Relaxed crystal structures

Ca3MgO (Pm-3m), relaxed in r2SCAN:
{"group": "Pm-3m", "cell": {"a": 4.959}, "sites": [["Ca", "3c", 0, 0.5, 0.5], ["Mg", "1a", 0, 0, 0], ["O", "1b", 0.5, 0.5, 0.5]]}

Ca3AlO (Pm-3m), relaxed in r2SCAN:
{"group": "Pm-3m", "cell": {"a": 4.822}, "sites": [["Ca", "3c", 0, 0.5, 0.5], ["Al", "1a", 0, 0, 0], ["O", "1b", 0.5, 0.5, 0.5]]}

Ca3SbO (Pm-3m), relaxed in r2SCAN:
{"group": "Pm-3m", "cell": {"a": 4.782}, "sites": [["Ca", "3c", 0, 0.5, 0.5], ["Sb", "1a", 0, 0, 0], ["O", "1b", 0.5, 0.5, 0.5]]}

LiCa3O (Pm-3m), relaxed in r2SCAN:
{"group": "Pm-3m", "cell": {"a": 4.948}, "sites": [["Ca", "3c", 0, 0.5, 0.5], ["Li", "1a", 0, 0, 0], ["O", "1b", 0.5, 0.5, 0.5]]}

Ca3GaO (Pm-3m), relaxed in r2SCAN:
{"group": "Pm-3m", "cell": {"a": 4.772}, "sites": [["Ca", "3c", 0, 0.5, 0.5], ["Ga", "1a", 0, 0, 0], ["O", "1b", 0.5, 0.5, 0.5]]}

Ca3BeO (Pm-3m), relaxed in r2SCAN:
{"group": "Pm-3m", "cell": {"a": 4.766}, "sites": [["Ca", "3c", 0, 0.5, 0.5], ["Be", "1a", 0, 0, 0], ["O", "1b", 0.5, 0.5, 0.5]]}

Ca3BSb (Pm-3m), relaxed in r2SCAN:
{"group": "Pm-3m", "cell": {"a": 5.139}, "sites": [["Ca", "3c", 0, 0.5, 0.5], ["Sb", "1a", 0, 0, 0], ["B", "1b", 0.5, 0.5, 0.5]]}

Ca3AlO (Pm-3m), relaxed in PBEsol:
{"group": "Pm-3m", "cell": {"a": 4.782}, "sites": [["Ca", "3c", 0, 0.5, 0.5], ["Al", "1a", 0, 0, 0], ["O", "1b", 0.5, 0.5, 0.5]]}

Ca3ZnO (Pm-3m), relaxed in r2SCAN:
{"group": "Pm-3m", "cell": {"a": 4.803}, "sites": [["Ca", "3c", 0, 0.5, 0.5], ["Zn", "1a", 0, 0, 0], ["O", "1b", 0.5, 0.5, 0.5]]}
